Relaxed structures from a DFT study of a vacancy of O next to interstitial H in InGaZnO4 (P2/m)

They can include metastable forms and reference structures, such as a clean host or a free molecule. Learned potentials proposed many of the starting structures, and made any amorphous part.

A periodic cell (Ga24HIn24O95Zn24, charge +2, net moment 1 μB), relaxed in HSE06:
168
Lattice="-6.6269 -7.6318 8.5523 -6.6422 7.5823 -8.6074 -3.3892 -9.5682 -8.6349" pbc="T T T"
O -9.973 -1.856 -15.075
O -13.345 -5.796 -12.833
O -6.701 -5.778 -12.789
O -8.396 -2.888 -12.818
O -10.004 -5.77 -12.7
O -11.626 -2.893 -12.695
O -10.012 -0.075 -12.686
O -8.307 2.77 -12.665
In -11.685 -4.829 -11.71
In -8.363 -4.82 -11.698
In -6.699 -1.952 -11.689
In -10.012 -1.991 -11.58
In -8.319 0.898 -11.58
O -11.716 -6.748 -10.706
O -6.727 -3.871 -10.683
O -8.362 -6.762 -10.602
O -10.011 -3.902 -10.556
O -8.342 -1.034 -10.633
Ga -13.347 -9.609 -8.656
Zn -11.679 -6.732 -8.722
Zn -5.068 -6.699 -8.67
Zn -6.695 -3.864 -8.694
Ga -8.377 -6.743 -8.637
Ga -10.017 -3.892 -8.605
Ga -11.674 -1.037 -8.582
Zn -8.329 -1.017 -8.643
Ga -5.027 -1.017 -8.623
Ga -6.684 1.866 -8.594
O -13.405 -7.723 -8.443
O -6.758 -7.711 -8.447
O -8.401 -4.868 -8.439
O -10.053 -2.008 -8.427
O -6.716 3.736 -8.364
O -9.976 -7.657 -8.34
O -11.626 -4.803 -8.313
O -4.978 -4.782 -8.298
O -6.607 -1.932 -8.265
O -8.263 0.933 -8.277
O -15.132 -6.832 -6.588
O -13.375 -9.618 -6.501
O -6.748 -9.598 -6.481
O -8.383 -6.758 -6.476
O -4.9 -6.728 -6.464
O -10.031 -3.902 -6.469
O -11.685 -1.048 -6.46
O -9.953 -9.55 -6.379
O -11.611 -6.703 -6.363
O -3.399 -3.882 -6.436
O -5.045 -1.016 -6.381
O -6.693 1.845 -6.398
O -8.348 4.721 -6.438
O -13.261 -3.857 -6.345
O -6.606 -3.84 -6.333
O -8.258 -0.973 -6.34
O -9.907 1.892 -6.336
O -4.926 4.793 -6.305
Ga -14.979 -10.524 -6.203
Ga -8.346 -10.522 -6.164
Ga -9.992 -7.671 -6.175
Ga -11.639 -4.817 -6.171
Zn -11.666 -10.532 -6.093
Zn -5.047 -10.501 -6.065
Zn -13.339 -7.682 -6.12
Zn -6.686 -7.674 -6.065
Zn -8.33 -4.824 -6.067
Ga -4.993 -4.808 -6.139
Zn -9.98 -1.967 -6.057
Ga -6.651 -1.955 -6.125
Ga -8.302 0.91 -6.124
Zn -4.993 0.917 -6.135
Zn -6.645 3.801 -6.05
Zn -3.33 -1.946 -6.039
Ga -3.371 -7.653 -5.909
O -8.348 -10.514 -4.222
O -9.995 -7.674 -4.229
O -5.005 -4.854 -4.203
O -11.642 -4.814 -4.222
O -13.292 -1.955 -4.205
O -6.662 -1.959 -4.185
O -8.306 0.907 -4.187
O -10.004 -13.369 -4.109
O -11.646 -10.513 -4.106
O -13.326 -7.658 -4.129
O -6.629 -7.635 -4.087
O -8.311 -4.802 -4.081
O -9.953 -1.94 -4.076
O -3.309 -1.935 -4.051
O -11.602 0.908 -4.082
O -4.968 0.93 -4.146
In -11.648 -6.722 -3.151
In -11.663 -12.431 -3.103
In -8.352 -12.42 -3.117
In -9.997 -9.57 -3.105
In -6.682 -9.56 -3.094
In -8.334 -6.716 -3.097
In -13.292 -3.869 -3.117
In -9.98 -3.856 -3.084
In -6.667 -3.865 -3.078
In -3.337 -3.858 -3.067
In -11.624 -1.001 -3.076
In -8.308 -0.997 -3.07
In -4.986 -1.03 -3.074
In -9.961 1.866 -3.087
In -6.669 1.897 -3.073
In -5.034 -6.698 -2.973
In -1.671 -0.97 -3.037
In -3.296 1.902 -3.032
O -11.663 -14.365 -2.082
O -6.709 -11.478 -2.102
O -8.357 -8.621 -2.09
O -10.021 -5.785 -2.091
O -11.657 -2.921 -2.083
O -5.018 -2.933 -2.074
O -6.619 -0.022 -2.107
O -8.362 -14.334 -1.991
O -9.999 -11.47 -1.98
O -11.657 -8.601 -1.987
O -13.265 -5.776 -1.963
O -3.365 -5.747 -2.024
O -8.312 -2.899 -1.953
O -9.953 -0.033 -1.958
O -3.354 -0.009 -1.965
O -5.034 -8.615 -1.922
O -6.691 -5.752 -1.932
O -1.67 -2.882 -1.931
Ga -8.357 -14.334 -0.069
Zn -6.68 -11.464 -0.118
Zn -8.328 -8.611 -0.105
Zn -9.967 -5.753 -0.134
Zn -11.621 -2.91 -0.105
Zn -4.996 -2.891 -0.081
Zn -13.276 -0.085 -0.098
Zn -6.633 -0.024 -0.092
H -9.893 -15.223 -0.037
Ga -10.006 -11.484 -0.042
Ga -6.683 -5.753 0.016
Zn -3.348 -5.734 -0.035
Ga -8.319 -2.899 -0.01
Ga -1.692 -2.876 0.011
Ga -3.351 -0.025 -0.002
O -8.398 -12.468 0.164
O -10.051 -9.602 0.178
O -5.072 -6.729 0.199
O -6.713 -3.873 0.204
O -8.346 -1.011 0.164
O -1.732 -0.984 0.186
O -6.639 -9.54 0.308
O -11.688 -6.756 0.262
O -8.291 -6.674 0.322
O -9.92 -3.834 0.308
O -3.286 -3.792 0.327
O -11.567 -0.96 0.283
O -4.938 -0.951 0.288
O -8.347 -2.897 2.146
O -6.699 -5.764 2.164
O -8.256 -8.575 2.262
O -9.928 -5.72 2.278
O -4.92 -2.83 2.273
Zn -8.327 -12.443 2.503
Ga -6.647 -9.554 2.452
Ga -8.289 -6.7 2.457
Zn -4.986 -6.688 2.539
Ga -9.943 -3.812 2.455
Zn -6.637 -3.818 2.535
Ga -3.305 -3.799 2.466
O -8.306 -6.69 4.402
In -6.626 -5.724 5.491
O -6.662 -7.617 6.547
